Relaxed structures: P63/mmc Ti3Al(0001) on P63/mmc Ta4AlC3(0001)

4 cells of Ti3Al(0001) on 13 of Ta4AlC3(0001), with [1-210] along [7-5-20]; the film is strained by −2.1% and −2.1% in the plane and +1.1% along its normal. The learned potential PET-MAD placed the film on the substrate, for up to three pairs of terminations. DFT then relaxed up to 6 Å on each side of the interface, with the rest of the substrate held and the rest of the film rigid, and the same atoms of each slab alone.

The interface (33 Al, 39 C, 52 Ta and 60 Ti atoms), relaxed in r2SCAN+rVV10:
184
Lattice="-3.1185 10.8026 0 -7.7961 -8.102 0 0 0 35.84" pbc="T T F"
Al -7.796 -4.505 7.127
Al -4.677 -4.505 7.127
Al -9.355 -1.805 7.127
Al -6.237 -1.805 7.127
Al -3.118 -1.805 7.127
Al -7.796 0.896 7.127
Al -4.677 0.896 7.127
Al -1.559 0.896 7.127
Al -9.355 3.597 7.127
Al -6.236 3.597 7.127
Al -3.118 3.597 7.127
Al -4.677 6.297 7.127
Al -3.118 8.998 7.127
Ta -6.241 -5.397 9.32
Ta -7.8 -2.697 9.32
Ta -4.681 -2.697 9.32
Ta -9.359 0.004 9.32
Ta -6.241 0.004 9.32
Ta -3.122 0.004 9.32
Ta -0.004 0.004 9.32
Ta -7.8 2.705 9.32
Ta -4.681 2.705 9.32
Ta -1.563 2.705 9.32
Ta -6.241 5.405 9.32
Ta -3.122 5.405 9.32
Ta -4.681 8.106 9.32
C -7.798 -6.301 10.514
C -6.239 -3.6 10.514
C -7.798 -0.899 10.514
C -4.68 -0.899 10.514
C -1.561 -0.899 10.514
C -9.357 1.801 10.514
C -6.239 1.801 10.514
C -3.12 1.801 10.514
C -7.798 4.502 10.514
C -4.68 4.502 10.514
C -1.561 4.502 10.514
C -6.239 7.203 10.514
C -3.12 7.203 10.514
Ta -7.797 -4.502 11.8
Ta -4.679 -4.502 11.8
Ta -9.357 -1.801 11.8
Ta -6.238 -1.801 11.8
Ta -3.12 -1.801 11.8
Ta -7.797 0.899 11.8
Ta -4.679 0.899 11.8
Ta -1.56 0.899 11.8
Ta -9.357 3.6 11.8
Ta -6.238 3.6 11.8
Ta -3.12 3.6 11.8
Ta -4.679 6.3 11.8
Ta -3.12 9.001 11.8
C -6.235 -5.398 13.123
C -7.798 -2.7 13.124
C -4.676 -2.705 13.118
C -9.36 -0.003 13.125
C -6.245 -0.002 13.119
C -3.119 -0.003 13.111
C -0.002 0.003 13.117
C -7.805 2.699 13.122
C -4.683 2.695 13.118
C -1.556 2.704 13.12
C -6.236 5.392 13.122
C -3.118 5.396 13.124
C -4.676 8.093 13.12
Ta -7.798 -6.292 14.46
Ta -6.241 -3.589 14.47
Ta -7.816 -0.9 14.474
Ta -4.69 -0.907 14.452
Ta -1.558 -0.911 14.452
Ta -9.376 1.786 14.47
Ta -6.254 1.791 14.458
Ta -3.119 1.803 14.451
Ta -7.801 4.494 14.454
Ta -4.667 4.487 14.47
Ta -1.552 4.506 14.476
Ta -6.232 7.188 14.459
Ta -3.122 7.181 14.475
C -4.675 -4.498 15.73
C -6.23 -1.776 15.742
C -3.13 -1.809 15.702
C -4.682 0.902 15.703
C -1.555 0.892 15.704
C -9.37 3.601 15.73
C -6.241 3.585 15.728
C -3.104 3.571 15.747
C -3.154 8.993 15.744
C -7.782 -4.495 15.755
C -9.363 -1.806 15.784
C -7.819 0.908 15.752
C -4.686 6.276 15.752
Ta -6.213 -5.399 16.948
Ta -7.743 -2.676 16.946
Ta -4.667 -2.69 16.938
Ta -9.413 0.031 16.948
Ta -6.228 0.044 16.925
Ta -3.121 -0.006 16.882
Ta -0.024 -0.002 16.936
Ta -7.821 2.712 16.946
Ta -4.682 2.672 16.935
Ta -1.529 2.657 16.925
Ta -3.139 5.332 16.948
Ta -6.254 5.366 16.945
Ta -4.735 8.083 16.924
Al -7.788 4.485 19.274
Ti -7.559 -5.714 19.443
Ti -5.598 -3.785 19.404
Ti -3.442 -1.577 19.384
Al -6.176 -1.13 19.384
Ti -1.592 0.467 19.39
Ti -4.29 1.059 19.388
Ti -6.873 1.679 19.439
Ti -9.518 2.406 19.4
Al -2.536 3.202 19.393
Ti -5.122 4.034 19.398
Ti -5.806 6.677 19.443
Al -3.721 8.675 19.385
Ti -8.32 -3.104 19.55
Ti -8.74 -0.301 19.541
Ti -3.147 6.038 19.554
Ti -5.041 -2.077 21.728
Ti -7.736 -1.404 21.734
Al -3.11 -0.019 21.74
Ti -5.836 0.553 21.747
Ti -3.923 2.686 21.728
Ti -6.652 3.377 21.698
Ti -9.305 4.053 21.698
Ti -1.992 4.682 21.739
Ti -7.394 6.014 21.698
Ti -2.704 7.473 21.737
Ti -5.356 8.139 21.745
Ti -3.479 10.137 21.729
Al -7.017 -4.107 21.767
Al -8.526 1.336 21.765
Ti -1.249 2.055 21.751
Al -4.688 5.413 21.765
Ti -7.389 -5.616 24.076
Ti -5.477 -3.632 24.075
Ti -8.152 -2.967 24.075
Ti -3.491 -1.565 24.076
Al -6.225 -0.922 24.074
Ti -8.949 -0.214 24.076
Ti -1.579 0.419 24.075
Ti -4.254 1.084 24.075
Ti -7.037 1.769 24.075
Ti -9.711 2.435 24.075
Al -2.327 3.129 24.074
Ti -5.051 3.837 24.076
Al -7.785 4.48 24.074
Ti -3.139 5.82 24.075
Ti -5.813 6.486 24.075
Al -3.886 8.531 24.074
Al -7.005 -4.07 26.382
Ti -5.073 -2.028 26.434
Ti -7.765 -1.361 26.433
Al -3.107 -0.019 26.382
Ti -5.84 0.636 26.434
Al -8.565 1.331 26.382
Ti -1.175 2.023 26.434
Ti -3.867 2.69 26.433
Ti -6.632 3.373 26.434
Ti -9.324 4.04 26.433
Ti -1.941 4.687 26.434
Al -4.667 5.382 26.382
Ti -7.399 6.037 26.434
Ti -2.734 7.424 26.434
Ti -5.426 8.091 26.433
Ti -3.501 10.088 26.434
Ti -7.374 -5.57 28.688
Ti -5.529 -3.652 28.694
Ti -8.113 -3.014 28.691
Ti -3.475 -1.519 28.688
Ti -8.933 -0.169 28.688
Ti -1.631 0.399 28.694
Ti -4.215 1.037 28.691
Ti -7.088 1.749 28.694
Ti -9.672 2.387 28.691
Ti -5.035 3.882 28.688
Ti -3.19 5.8 28.694
Ti -5.774 6.438 28.691
Al -6.226 -0.928 28.791
Al -2.328 3.123 28.791
Al -7.785 4.474 28.791
Al -3.887 8.525 28.791

The strained slab of P63/mmc Ti3Al(0001) alone (20 Al and 60 Ti atoms), relaxed in r2SCAN+rVV10:
80
Lattice="-3.1185 10.8026 0 -7.7961 -8.102 0 0 0 23.04" pbc="T T F"
Al -6.221 -0.916 6.808
Al -2.324 3.136 6.808
Al -7.781 4.485 6.807
Al -3.883 8.537 6.807
Ti -7.381 -5.596 6.906
Ti -5.481 -3.628 6.92
Ti -8.142 -2.969 6.921
Ti -3.481 -1.545 6.905
Ti -8.939 -0.196 6.907
Ti -1.583 0.425 6.921
Ti -4.244 1.082 6.921
Ti -7.04 1.774 6.92
Ti -9.7 2.432 6.921
Ti -5.042 3.856 6.906
Ti -3.143 5.826 6.92
Ti -5.804 6.484 6.922
Al -7.002 -4.069 9.2
Ti -5.074 -2.023 9.16
Ti -7.752 -1.36 9.161
Al -3.104 -0.018 9.2
Ti -5.839 0.629 9.163
Al -8.561 1.332 9.2
Ti -1.177 2.028 9.161
Ti -3.855 2.691 9.16
Ti -6.634 3.378 9.16
Ti -9.312 4.041 9.16
Ti -1.941 4.681 9.163
Al -4.663 5.384 9.2
Ti -7.399 6.03 9.163
Ti -2.736 7.429 9.16
Ti -5.414 8.092 9.16
Ti -3.5 10.082 9.163
Ti -7.385 -5.611 11.523
Ti -5.473 -3.628 11.522
Ti -8.147 -2.962 11.522
Ti -3.487 -1.56 11.523
Al -6.221 -0.917 11.521
Ti -8.944 -0.21 11.523
Ti -1.575 0.423 11.522
Ti -4.249 1.089 11.522
Ti -7.032 1.773 11.522
Ti -9.707 2.439 11.522
Al -2.323 3.134 11.521
Ti -5.046 3.841 11.523
Al -7.78 4.484 11.521
Ti -3.134 5.824 11.522
Ti -5.809 6.49 11.522
Al -3.882 8.535 11.521
Al -7.001 -4.066 13.829
Al -3.103 -0.015 13.829
Al -8.56 1.336 13.829
Al -4.662 5.387 13.829
Ti -5.068 -2.024 13.881
Ti -7.761 -1.357 13.88
Ti -5.835 0.64 13.881
Ti -1.17 2.027 13.881
Ti -3.863 2.694 13.88
Ti -6.628 3.377 13.881
Ti -9.32 4.045 13.88
Ti -1.937 4.691 13.881
Ti -7.394 6.041 13.881
Ti -2.729 7.428 13.881
Ti -5.422 8.096 13.88
Ti -3.496 10.092 13.881
Ti -7.369 -5.566 16.135
Ti -5.525 -3.648 16.141
Ti -8.109 -3.01 16.138
Ti -3.471 -1.515 16.135
Ti -8.928 -0.164 16.135
Ti -1.627 0.403 16.141
Ti -4.21 1.041 16.138
Ti -7.084 1.753 16.141
Ti -9.668 2.392 16.138
Ti -5.03 3.887 16.135
Ti -3.186 5.804 16.141
Ti -5.77 6.443 16.138
Al -6.221 -0.923 16.238
Al -2.323 3.128 16.238
Al -7.78 4.478 16.238
Al -3.882 8.529 16.238
